Relaxed surfaces of TiAl3 (I4/mmm)

Miller indices refer to the conventional cell with roughly a = 3.9 Å, c = 16.6 Å. A slab's termination, or an adsorbate's site, needn't be the most stable one. Unless it was free, the lattice is the bulk crystal's, which may come from another functional.

A (114) slab (24 Al and 8 Ti atoms), relaxed in r2SCAN:
32
Lattice="5.482 0 0 2.741 9.9291 0 0 0 21.662" pbc="T T F"
Al 4.109 9.211 7.144
Al 6.855 9.211 7.144
Al 2.741 6.725 7.235
Al 2.741 1.815 7.26
Ti 5.482 1.653 7.467
Al 1.336 4.257 7.465
Al 4.146 4.257 7.465
Ti 5.482 6.786 7.566
Ti 2.741 0.153 9.579
Al 4.092 7.687 9.629
Al 6.872 7.687 9.629
Al 5.482 0.195 9.66
Al 1.375 2.69 9.698
Al 4.107 2.69 9.698
Al 5.482 5.155 9.741
Ti 2.741 5.269 9.813
Ti 2.741 8.535 11.849
Al 5.482 8.65 11.921
Al 1.366 1.186 11.964
Al 4.116 1.186 11.964
Al 2.741 3.681 12.002
Al 4.092 6.118 12.033
Al 6.872 6.118 12.033
Ti 5.482 3.722 12.083
Ti 5.482 7.019 14.096
Ti 2.741 2.222 14.195
Al 4.146 9.548 14.197
Al 6.818 9.548 14.197
Al 5.482 2.06 14.402
Al 2.741 7.08 14.427
Al 1.373 4.594 14.518
Al 4.109 4.594 14.518

A (114) slab with F added as an adsorbate (48 Al, 1 F and 16 Ti atoms), relaxed in r2SCAN with the first 32 atoms held:
65
Lattice="2.741 9.9291 0 -10.964 0 0 0 0 21.662" pbc="T T F"
Al -6.855 9.211 5.894
Al -4.109 9.211 5.894
Al -1.373 9.211 5.894
Al 1.373 9.211 5.894
Al -8.223 1.815 6.01
Al -2.741 1.815 6.01
Al -8.223 6.725 5.985
Al -2.741 6.725 5.985
Ti -5.482 1.653 6.217
Ti 0 1.653 6.217
Al -9.628 4.257 6.215
Al -6.818 4.257 6.215
Al -4.146 4.257 6.215
Al -1.336 4.257 6.215
Ti -5.482 6.786 6.316
Ti 0 6.786 6.316
Ti -8.223 0.153 8.329
Ti -2.741 0.153 8.329
Al -5.482 0.195 8.41
Al 0 0.195 8.41
Al -9.589 2.69 8.448
Al -6.857 2.69 8.448
Al -4.107 2.69 8.448
Al -1.375 2.69 8.448
Al -6.872 7.687 8.379
Al -4.092 7.687 8.379
Al -1.39 7.687 8.379
Al 1.39 7.687 8.379
Al -5.482 5.155 8.491
Al 0 5.155 8.491
Ti -8.223 5.269 8.563
Ti -2.741 5.269 8.563
Ti -8.22 8.548 10.597
Ti -2.727 8.516 10.574
Al -5.477 8.649 10.649
Al -9.586 1.192 10.712
Al -4.104 1.169 10.706
Al -1.358 1.191 10.722
Al -6.867 6.146 10.741
Al 0.004 8.647 10.667
Al -6.825 1.182 10.762
Al -8.234 3.667 10.761
Al -2.754 3.675 10.76
Ti -0.004 3.727 10.83
Al -4.094 6.107 10.78
Al -1.388 6.111 10.777
Al 1.395 6.118 10.786
Ti -5.508 3.707 10.883
Ti -5.49 7.044 12.826
Ti -0.01 7.023 12.84
Al -4.116 9.43 12.889
Al -6.794 9.568 12.937
Ti -2.743 2.21 12.958
Al -1.364 9.536 12.952
Al 1.332 9.547 12.951
Ti -8.181 2.256 13.051
Al -6.896 4.771 13.121
Al -5.44 1.991 13.2
Al 0.008 2.062 13.15
Al -2.739 7.045 13.17
Al -8.244 7.131 13.162
Al -9.607 4.616 13.261
Al -4.133 4.58 13.274
Al -1.381 4.583 13.269
F -6.747 2.253 14.492

A (114) slab with F added as an adsorbate (48 Al, 1 F and 16 Ti atoms), relaxed in r2SCAN with the first 32 atoms held:
65
Lattice="2.741 9.9291 0 -10.964 0 0 0 0 21.662" pbc="T T F"
Al -6.855 9.211 5.894
Al -4.109 9.211 5.894
Al -1.373 9.211 5.894
Al 1.373 9.211 5.894
Al -8.223 1.815 6.01
Al -2.741 1.815 6.01
Al -8.223 6.725 5.985
Al -2.741 6.725 5.985
Ti -5.482 1.653 6.217
Ti 0 1.653 6.217
Al -9.628 4.257 6.215
Al -6.818 4.257 6.215
Al -4.146 4.257 6.215
Al -1.336 4.257 6.215
Ti -5.482 6.786 6.316
Ti 0 6.786 6.316
Ti -8.223 0.153 8.329
Ti -2.741 0.153 8.329
Al -5.482 0.195 8.41
Al 0 0.195 8.41
Al -9.589 2.69 8.448
Al -6.857 2.69 8.448
Al -4.107 2.69 8.448
Al -1.375 2.69 8.448
Al -6.872 7.687 8.379
Al -4.092 7.687 8.379
Al -1.39 7.687 8.379
Al 1.39 7.687 8.379
Al -5.482 5.155 8.491
Al 0 5.155 8.491
Ti -8.223 5.269 8.563
Ti -2.741 5.269 8.563
Ti -8.221 8.53 10.593
Ti -2.741 8.531 10.592
Al -9.593 1.177 10.709
Al -6.853 1.177 10.71
Al -4.119 1.17 10.717
Al -1.365 1.169 10.715
Al -5.481 8.637 10.662
Al 0 8.637 10.656
Al -2.742 3.646 10.786
Al -8.223 3.676 10.753
Ti -5.48 3.716 10.83
Ti -0.002 3.718 10.836
Al -6.87 6.114 10.776
Al -4.091 6.112 10.77
Al -1.392 6.114 10.773
Al 1.39 6.115 10.78
Ti -5.485 7.017 12.83
Ti 0.002 7.023 12.842
Ti -8.224 2.208 12.945
Al -6.824 9.513 12.947
Al -1.334 9.496 12.929
Al 1.341 9.49 12.928
Al -4.146 9.516 12.95
Al -5.521 1.992 13.067
Al 0.038 1.988 13.065
Al -4.119 4.659 13.197
Al -1.367 4.663 13.2
Al -8.219 7.055 13.173
Al -2.747 7.082 13.16
Ti -2.742 2.206 13.271
Al -9.596 4.578 13.271
Al -6.851 4.576 13.27
F -2.741 1.985 15.043
